Relaxed crystal structures

Li2Gd4Bi8O19 (C2), relaxed in r2SCAN:
{"group": "C2", "cell": {"a": 20.06, "b": 5.566, "c": 11.924, "beta": 121.13}, "sites": [["Gd", "4c", 0.0992, -0.0036, 0.0262], ["Gd", "4c", 0.9667, 0.5, 0.8258], ["Bi", "4c", 0.1698, 0.5114, 0.8999], ["Bi", "4c", 0.2348, 0.4957, 0.2318], ["Bi", "4c", 0.0193, 0.0168, 0.6637], ["Bi", "4c", 0.8319, -0.0167, 0.6122], ["Li", "4c", 0.932, 0.4697, 0.5354], ["O", "2a", 0, 0.2517, 0], ["O", "2a", 0, 0.7505, 0], ["O", "4c", 0.0686, 0.2427, 0.8352], ["O", "4c", 0.0679, 0.7427, 0.8477], ["O", "4c", 0.1536, 0.2389, 0.2339], ["O", "4c", 0.1484, 0.7406, 0.2313], ["O", "4c", 0.2052, 0.274, 0.0668], ["O", "4c", 0.2108, 0.7394, 0.0755], ["O", "4c", 0.9205, 0.2228, 0.6345], ["O", "4c", 0.9182, 0.7508, 0.6131], ["O", "2b", 0, 0.3055, 0.5]]}

CaGd4Bi4O13 (C2/m), relaxed in r2SCAN:
{"group": "C2/m", "cell": {"a": 26.545, "b": 5.601, "c": 11.266, "beta": 102.74}, "sites": [["Ca", "4i", 0.0702, 0, -0.0125], ["Gd", "4i", 0.1427, 0.5, 0.8742], ["Gd", "4i", 0.2101, 0, 0.7364], ["Gd", "4i", 0.2156, 0, 0.0641], ["Gd", "4i", 0.2717, 0.5, 0.5932], ["Bi", "4i", -0.0017, 0.5, 0.843], ["Bi", "4i", 0.0658, 0, 0.673], ["Bi", "4i", 0.1366, 0.5, 0.5352], ["Bi", "4i", 0.1505, 0.5, 0.193], ["O", "4g", 0, 0.2662, 0], ["O", "8j", 0.0565, 0.2476, 0.8166], ["O", "8j", 0.1288, 0.2477, 0.6817], ["O", "8j", 0.1992, 0.2596, 0.5387], ["O", "8j", 0.1373, 0.2582, 0.0433], ["O", "8j", 0.2102, 0.2497, 0.8932], ["O", "8j", 0.2853, 0.2428, 0.7498]]}

Ca2Gd3Bi3TeO13 (C2/m), relaxed in r2SCAN:
{"group": "C2/m", "cell": {"a": 26.484, "b": 5.573, "c": 11.152, "beta": 104.48}, "sites": [["Ca", "4i", 0.0689, 0, 0.9869], ["Ca", "4i", 0.2274, 0, 0.4093], ["Gd", "4i", 0.2056, 0, 0.7226], ["Gd", "4i", 0.2187, 0, 0.0622], ["Gd", "4i", 0.3605, 0, 0.1393], ["Bi", "4i", 0.0621, 0, 0.6657], ["Bi", "4i", 0.3622, 0, 0.4768], ["Bi", "4i", 0.4959, 0, 0.8395], ["Te", "4i", 0.3433, 0, 0.8166], ["O", "4g", 0, 0.2653, 0], ["O", "8j", 0.0544, 0.2478, 0.8146], ["O", "8j", 0.1247, 0.2477, 0.6757], ["O", "8j", 0.1368, 0.2694, 0.046], ["O", "8j", 0.1984, 0.2553, 0.5427], ["O", "8j", 0.2084, 0.2511, 0.8909], ["O", "8j", 0.2129, 0.2691, 0.241]]}

Ba2Gd3Bi3TeO13 (C2/m), relaxed in r2SCAN:
{"group": "C2/m", "cell": {"a": 29.11, "b": 5.659, "c": 12.068, "beta": 97.16}, "sites": [["Ba", "4i", 0.0765, 0, 0.0468], ["Ba", "4i", 0.2816, 0.5, 0.5926], ["Gd", "4i", 0.1531, 0.5, 0.8964], ["Gd", "4i", 0.2135, 0, 0.7528], ["Gd", "4i", 0.2213, 0, 0.0632], ["Bi", "4i", 0.0176, 0.5, 0.8649], ["Bi", "4i", 0.0853, 0, 0.7323], ["Bi", "4i", 0.1531, 0.5, 0.5893], ["Te", "4i", 0.1647, 0.5, 0.1863], ["O", "4g", 0, 0.2732, 0], ["O", "8j", 0.0739, 0.2522, 0.8669], ["O", "8j", 0.141, 0.2458, 0.7314], ["O", "8j", 0.149, 0.273, 0.0645], ["O", "8j", 0.2059, 0.2546, 0.5873], ["O", "8j", 0.2142, 0.2513, 0.9075], ["O", "8j", 0.2139, 0.2739, 0.2292]]}

Gd3Bi3Cd2TeO13 (C2/m), relaxed in r2SCAN:
{"group": "C2/m", "cell": {"a": 26.211, "b": 5.538, "c": 11.08, "beta": 104.75}, "sites": [["Cd", "4i", 0.0681, 0, 0.9874], ["Cd", "4i", 0.2277, 0, 0.411], ["Gd", "4i", 0.2052, 0, 0.7213], ["Gd", "4i", 0.2182, 0, 0.0629], ["Gd", "4i", 0.3618, 0, 0.1415], ["Bi", "4i", 0.06, 0, 0.6626], ["Bi", "4i", 0.3638, 0, 0.4826], ["Bi", "4i", 0.4936, 0, 0.8371], ["Te", "4i", 0.3445, 0, 0.8143], ["O", "4g", 0, 0.2639, 0], ["O", "8j", 0.0528, 0.2476, 0.8127], ["O", "8j", 0.1233, 0.2488, 0.6718], ["O", "8j", 0.1354, 0.2684, 0.0457], ["O", "8j", 0.1979, 0.2552, 0.5396], ["O", "8j", 0.2079, 0.2509, 0.89], ["O", "8j", 0.2127, 0.2681, 0.2422]]}

NaCaGd3Bi2Te2O13 (C2/m), relaxed in r2SCAN:
{"group": "C2/m", "cell": {"a": 26.484, "b": 5.538, "c": 11.098, "beta": 104.08}, "sites": [["Ca", "4i", 0.0692, 0, 0.9885], ["Na", "4i", 0.2259, 0, 0.4109], ["Gd", "4i", 0.2089, 0, 0.7267], ["Gd", "4i", 0.2186, 0, 0.0672], ["Gd", "4i", 0.3601, 0, 0.1326], ["Bi", "4i", 0.0622, 0, 0.6646], ["Te", "4i", 0.3568, 0, 0.4601], ["Bi", "4i", 0.4955, 0, 0.8389], ["Te", "4i", 0.3426, 0, 0.8118], ["O", "4g", 0, 0.2651, 0], ["O", "8j", 0.0544, 0.2461, 0.8127], ["O", "8j", 0.1248, 0.259, 0.6736], ["O", "8j", 0.1357, 0.2691, 0.0486], ["O", "8j", 0.1943, 0.2636, 0.5459], ["O", "8j", 0.2076, 0.2507, 0.8919], ["O", "8j", 0.2135, 0.2695, 0.2387]]}

Ca2Gd3Bi3TeO13 (C2/m), relaxed in HSE06:
{"group": "C2/m", "cell": {"a": 26.535, "b": 5.567, "c": 11.17, "beta": 104.18}, "sites": [["Ca", "4i", 0.0691, 0, 0.9875], ["Ca", "4i", 0.2271, 0, 0.4092], ["Gd", "4i", 0.2063, 0, 0.7239], ["Gd", "4i", 0.2188, 0, 0.0622], ["Gd", "4i", 0.3599, 0, 0.1382], ["Bi", "4i", 0.0633, 0, 0.6685], ["Bi", "4i", 0.3611, 0, 0.4738], ["Bi", "4i", 0.4969, 0, 0.8409], ["Te", "4i", 0.3434, 0, 0.817], ["O", "4g", 0, 0.2666, 0], ["O", "8j", 0.0547, 0.2476, 0.8156], ["O", "8j", 0.1251, 0.2477, 0.6772], ["O", "8j", 0.1369, 0.2705, 0.047], ["O", "8j", 0.1988, 0.2559, 0.5445], ["O", "8j", 0.2086, 0.2512, 0.8914], ["O", "8j", 0.2123, 0.2702, 0.2403]]}
